Relaxed structures: amorphous Fe78B16P6

A learned potential made each cell by melting and quenching, and DFT then relaxed it at 0 K.

A cell of the glass, with its volume free (16 B, 78 Fe and 6 P atoms), relaxed in r2SCAN:
100
Lattice="10.2741 0 0 0 10.2741 0 0 0 10.2741" pbc="T T T"
Fe 2.331 3.642 0.127
Fe 4.292 1.897 0.308
Fe 9.237 5.813 0.289
Fe 6.701 7.403 0.332
Fe 2.54 9.899 0.34
Fe 5.225 9.592 0.438
B 0.922 5.238 0.85
Fe 2.848 6.042 1.02
Fe 6.823 1.663 1.106
B 8.932 1.455 1.182
Fe 0.051 3.383 1.193
Fe 7.561 9.713 1.236
Fe 0.677 7.475 1.312
Fe 5.994 3.839 1.411
B 3.956 4.276 1.394
Fe 10.188 9.951 1.559
Fe 5.119 6.205 1.667
B 3.77 0.5 1.794
Fe 7.497 5.723 1.967
Fe 1.944 1.555 2.07
Fe 3.754 8.425 2.127
Fe 8.742 7.824 2.329
B 10.115 1.588 2.415
Fe 2.065 4.21 2.425
Fe 8.417 3.046 2.535
Fe 5.587 0.203 2.617
Fe 4.29 2.475 2.6
Fe 9.952 5.398 2.706
P 1.729 9.29 2.751
Fe 6.452 8.152 2.999
Fe 8.396 0.318 3.254
Fe 2.02 6.855 3.3
P 6.454 2.135 3.366
Fe 4.255 4.781 3.424
B 6.026 6.178 3.618
Fe 0.381 2.977 3.738
Fe 6.978 4.362 3.876
Fe 3.484 0.621 3.996
Fe 10.251 8.552 4.171
P 4.822 9.087 4.213
Fe 0.832 0.654 4.301
Fe 7.989 6.562 4.318
Fe 4.226 6.961 4.274
B 8.04 8.681 4.368
Fe 2.661 2.782 4.506
Fe 1.674 4.931 4.697
P 10.247 6.327 4.778
Fe 6.48 0.212 4.932
Fe 9.195 4.295 5.022
Fe 2.543 8.933 5.008
Fe 4.963 2.975 5.068
Fe 7.367 2.647 5.426
B 3.649 4.877 5.377
P 9.565 1.974 5.597
Fe 5.684 5.351 5.641
Fe 8.783 10.116 5.701
Fe 6.637 7.898 6.057
Fe 1.56 7.147 6.181
Fe 9.13 7.616 6.261
Fe 2.609 0.877 6.4
Fe 1.148 3.064 6.422
Fe 4.53 9.43 6.382
B 2.44 5.199 6.601
Fe 7.786 5.398 6.746
Fe 3.963 6.911 6.694
Fe 0.686 9.418 6.72
Fe 5.236 1.437 6.829
Fe 0.306 5.273 6.982
B 6.63 9.987 6.968
Fe 4.058 3.977 7.217
Fe 7.811 1.386 7.309
Fe 8.999 3.424 7.414
Fe 6.403 3.532 7.708
Fe 0.034 1.284 7.792
Fe 2.705 8.693 7.871
Fe 8.556 9.279 7.889
B 2.009 4.167 7.956
Fe 5.648 6.094 8.095
Fe 5.763 8.613 8.313
B 1.887 0.36 8.404
Fe 2.662 2.304 8.453
Fe 0.19 7.145 8.475
Fe 7.891 7.06 8.491
Fe 4.015 0.295 8.638
B 4.818 2.415 8.611
B 8.958 5.24 8.551
Fe 2.748 5.925 8.58
Fe 6.398 0.773 9.082
Fe 0.344 4.153 9.172
Fe 0.537 9.412 9.288
Fe 4.537 4.451 9.642
B 7.276 9.143 9.578
Fe 8.762 0.497 9.684
B 6.106 2.914 9.767
Fe 8.32 2.913 9.793
Fe 7.032 5.011 9.772
Fe 4.255 7.484 9.78
P 2.021 7.7 9.832
Fe 0.836 1.519 10.115
Fe 9.042 8.267 10.239

A cell of the glass, with its volume free (16 B, 78 Fe and 6 P atoms), relaxed in r2SCAN:
100
Lattice="10.28 0 0 0 10.28 0 0 0 10.28" pbc="T T T"
Fe 5.607 3.163 0.067
P 8.1 3.449 0.191
Fe 0.092 3.993 0.156
Fe 5.901 8.227 0.179
Fe 5.514 0.443 0.463
B 1.077 5.812 0.469
Fe 1.585 0.008 0.611
B 6.818 6.431 0.571
Fe 0.568 7.789 0.619
Fe 9.557 1.657 0.832
B 3.384 0.678 1.079
Fe 9.155 5.954 1.271
Fe 7.731 9.98 1.297
Fe 1.925 2.437 1.437
Fe 2.771 6.618 1.369
Fe 3.82 9.022 1.436
B 9.036 8.341 1.504
Fe 3.882 4.163 1.608
Fe 6.784 4.676 1.615
Fe 7.006 2.106 1.787
Fe 5.098 6.689 1.87
Fe 9.347 3.623 2.328
P 1.8 8.574 2.341
Fe 10.196 9.932 2.324
Fe 4.596 1.599 2.357
Fe 1.379 4.854 2.373
Fe 7.432 7.214 2.486
Fe 5.897 9.186 2.567
P 8.686 1.225 3.028
B 8.076 5.202 3.007
Fe 2.638 0.473 3.158
Fe 9.874 7.594 3.236
Fe 0.595 1.863 3.315
Fe 5.423 3.483 3.401
Fe 3.816 5.642 3.695
Fe 3.727 8.251 3.69
B 4.592 0.022 3.793
Fe 2.797 3.217 3.753
B 5.678 7.356 3.781
Fe 8.281 9.274 3.84
Fe 1.704 6.83 3.89
B 0.533 3.868 3.982
Fe 7.86 3.3 4.105
Fe 6.651 1.016 4.182
Fe 6.426 5.461 4.189
Fe 9.538 5.5 4.285
Fe 1.199 9.357 4.418
Fe 5.857 9.145 4.923
Fe 4.259 1.667 5.02
Fe 9.675 0.708 5.129
B 1.181 2.746 5.113
B 1.995 1.155 5.238
Fe 7.608 7.221 5.221
Fe 1.594 5.132 5.436
P 6.17 2.87 5.627
Fe 4.608 7.04 5.639
Fe 4.545 4.461 5.669
Fe 10.083 7.793 5.667
Fe 3.469 9.719 5.699
Fe 9.672 3.5 5.773
Fe 2.787 3.108 6.312
Fe 7.539 4.69 6.276
Fe 2.289 7.658 6.289
Fe 8.155 9.515 6.412
Fe 8.045 1.874 6.513
Fe 1.049 9.935 6.645
Fe 5.853 0.573 6.685
Fe 9.546 5.719 6.797
Fe 0.832 1.991 7.029
P 6.1 8.304 6.964
B 1.132 6.345 7.327
Fe 3.259 5.575 7.41
Fe 3.152 1.001 7.547
Fe 5.857 5.952 7.488
Fe 7.99 7.252 7.66
Fe 1.052 4.314 7.878
B 2.446 9.045 7.866
Fe 9.467 0.598 8.034
Fe 6.693 3.348 8.088
Fe 4.346 3.521 8.121
Fe 4.219 7.841 8.144
Fe 0.201 8.187 8.134
B 2.409 2.856 8.335
Fe 9.154 3.277 8.342
B 8.665 9.024 8.434
P 5.275 1.387 8.693
Fe 6.766 9.61 8.757
B 1.312 10.097 8.778
Fe 10.105 6.017 9.11
Fe 2.209 6.894 9.145
Fe 7.589 5.35 9.248
Fe 0.985 1.895 9.41
Fe 7.584 1.414 9.475
Fe 3.609 9.785 9.475
Fe 4.869 5.601 9.844
Fe 2.461 4.422 9.912
Fe 3.486 2.082 9.97
Fe 8.291 7.699 10.019
Fe 9.708 9.745 10.071
B 3.964 7.567 10.209

A cell of the glass, with its volume free (16 B, 78 Fe and 6 P atoms), relaxed in r2SCAN:
100
Lattice="10.2528 0 0 0 10.2528 0 0 0 10.2528" pbc="T T T"
Fe 3.465 5.944 0.177
Fe 2.879 8.402 0.318
Fe 0.309 0.464 0.617
Fe 6.418 5.514 0.57
Fe 6.916 9.129 0.898
B 5.824 0.678 1.013
Fe 1.13 6.925 1.112
Fe 8.195 1.438 1.188
B 2.652 2.913 1.272
Fe 6.304 2.808 1.432
Fe 8.348 4.045 1.443
Fe 2.306 0.802 1.629
Fe 4.365 4.079 1.597
P 8.901 9.562 1.707
Fe 8.458 6.89 1.939
Fe 4.558 9.363 1.897
P 10.197 5.231 1.956
Fe 0.459 2.894 2.079
Fe 4.412 1.542 2.185
Fe 2.206 4.902 2.302
Fe 4.298 6.689 2.277
Fe 0.621 8.87 2.424
P 2.712 8.278 2.817
Fe 6.427 5.138 2.866
Fe 6.792 0.436 3.047
Fe 6.211 7.993 3.037
Fe 9.901 0.857 3.05
Fe 2.749 2.748 3.412
Fe 7.814 2.58 3.508
B 4.128 4.893 3.463
Fe 8.885 4.673 3.735
Fe 8.545 8.932 3.746
Fe 5.279 3.015 3.845
Fe 0.096 6.728 3.805
Fe 2.266 0.12 3.876
B 9.81 2.673 4.007
Fe 2.682 6.327 4.174
Fe 4.7 0.441 4.269
B 0.211 9.652 4.417
Fe 0.853 4.325 4.508
Fe 7.68 6.769 4.49
Fe 5.198 6.32 4.796
Fe 4.117 8.436 4.857
Fe 6.822 4.376 5.038
Fe 1.712 8.258 5.125
Fe 1.134 1.926 5.191
Fe 8.88 0.669 5.279
Fe 3.265 4.348 5.376
Fe 6.791 9.003 5.448
Fe 6.53 1.651 5.537
Fe 3.682 2.054 5.742
Fe 9.548 8.06 5.684
B 2.891 10.196 5.806
Fe 9.059 3.095 5.851
B 5.285 3.301 5.964
Fe 8.869 5.56 6.129
Fe 1.031 6.014 6.332
B 6.735 6.065 6.332
Fe 0.887 10.05 6.328
Fe 3.285 6.746 6.637
Fe 4.741 10.147 6.609
B 7.756 7.41 6.819
Fe 5.013 5.086 6.956
Fe 1.476 3.544 7.082
B 0.871 8.105 7.124
Fe 6.994 3.868 7.228
Fe 5.391 7.714 7.323
P 6.728 0.128 7.408
Fe 8.938 9.468 7.415
Fe 8.102 1.863 7.639
Fe 2.879 8.92 7.551
Fe 2.713 1.171 7.666
Fe 0.173 1.575 7.698
Fe 5.306 2.1 7.792
Fe 9.359 4.171 8.045
Fe 9.476 7.041 8.081
B 3.394 3.061 8.338
Fe 2.805 5.053 8.334
B 0.686 5.367 8.331
Fe 7.049 6.002 8.46
Fe 7.233 8.523 8.695
B 4.847 6.101 8.759
B 3.68 7.4 8.788
Fe 0.715 9.464 8.769
Fe 1.546 7.119 8.888
Fe 4.857 9.768 9.122
P 9.003 0.474 9.282
Fe 5.064 4.126 9.28
Fe 7.357 3.463 9.53
Fe 6.825 0.99 9.566
P 2.61 0.154 9.678
Fe 1.736 2.262 9.74
Fe 9.638 2.685 9.863
Fe 9.129 5.628 10.001
Fe 4.256 1.871 10.074
B 3.142 3.822 10.069
Fe 1.14 4.576 10.217
B 7.587 7.177 10.223
Fe 5.405 7.595 10.176
Fe 9.441 8.264 10.205

A cell of the glass, with its volume free (16 B, 78 Fe and 6 P atoms), relaxed in r2SCAN:
100
Lattice="10.2474 0 0 0 10.2474 0 0 0 10.2474" pbc="T T T"
Fe 5.164 8.859 0.163
Fe 5.063 5.929 0.338
Fe 0.993 8.751 0.43
Fe 9.131 6.406 0.651
Fe 7.119 7.766 0.685
Fe 0.533 2.488 0.799
Fe 8.4 3.914 0.781
Fe 4.882 1.05 0.9
P 2.952 5.419 0.933
Fe 3.031 3.102 0.985
P 3.126 8.653 1.009
Fe 2.409 0.75 1.213
Fe 5.555 3.455 1.416
B 0.378 0.336 1.465
Fe 8.652 1.45 1.479
Fe 0.782 4.787 1.489
Fe 6.822 5.557 1.777
Fe 9.076 9.255 1.865
Fe 6.578 9.619 2.225
P 6.529 1.642 2.344
Fe 5.237 7.377 2.482
P 8.935 5.306 2.629
Fe 2.681 7.002 2.588
Fe 0.192 7.227 2.573
Fe 4.19 9.698 2.683
Fe 4.355 4.944 2.834
Fe 1.639 9.214 2.946
Fe 9.579 3.198 3.024
P 1.754 3.177 3.077
Fe 4.08 2.205 3.171
Fe 0.475 1.095 3.346
Fe 7.922 7.387 3.266
Fe 7.122 3.567 3.426
B 2.555 0.744 3.498
Fe 0.783 5.258 3.845
B 7.679 9.353 3.847
Fe 8.352 1.077 3.941
B 3.433 8.444 4.189
Fe 9.711 9.021 4.264
Fe 6.255 5.874 4.421
Fe 6.029 0.974 4.452
Fe 5.705 8.515 4.597
B 9.807 6.955 4.677
Fe 4.031 6.612 4.763
Fe 3.881 0.092 4.911
Fe 5.226 3.623 4.877
Fe 2.773 4.588 4.903
Fe 8.755 5.033 4.906
Fe 1.665 7.481 4.925
Fe 2.511 2.168 5.1
Fe 0.252 3.061 5.265
Fe 1.598 10.058 5.41
B 4.502 1.857 5.708
Fe 8.045 2.882 5.764
Fe 8.001 7.092 5.833
Fe 7.686 9.39 5.863
Fe 9.634 0.731 5.996
B 7.32 1.066 6.007
Fe 0.527 5.739 6.144
B 4.817 5.235 6.155
Fe 10.012 8.282 6.474
Fe 6.953 4.912 6.57
Fe 3.411 8.565 6.57
B 1.321 1.635 6.713
Fe 5.561 10.093 6.65
Fe 5.555 7.158 6.812
B 9.359 4.196 6.906
Fe 3.779 3.497 6.978
Fe 2.992 5.979 6.972
Fe 5.941 2.432 7.142
Fe 1.438 3.81 7.19
Fe 3.386 1.058 7.342
Fe 9.857 2.303 7.765
Fe 9.252 6.097 7.923
Fe 1.43 7.719 7.945
P 9.056 9.701 7.897
Fe 1.054 10.149 7.854
Fe 7.739 1.157 7.996
B 1.222 5.679 8.153
Fe 5.201 5.183 8.268
Fe 7.028 8.598 8.276
B 4.851 8.727 8.257
Fe 7.805 3.721 8.444
Fe 5.383 0.528 8.897
Fe 1.833 2.089 8.959
Fe 2.69 4.558 9.145
Fe 3.457 7.155 9.133
B 5.614 7.272 9.056
Fe 3.02 9.646 9.164
Fe 4.635 3.042 9.264
Fe 10.177 4.257 9.274
Fe 7.327 6.024 9.268
Fe 9.299 8.164 9.426
B 3.539 1.356 9.667
B 8.933 2.302 9.696
Fe 10.005 0.508 9.78
B 6.404 4.316 10.006
Fe 1.087 6.455 10.037
Fe 6.82 2.21 10.063
Fe 7.551 10.099 10.128
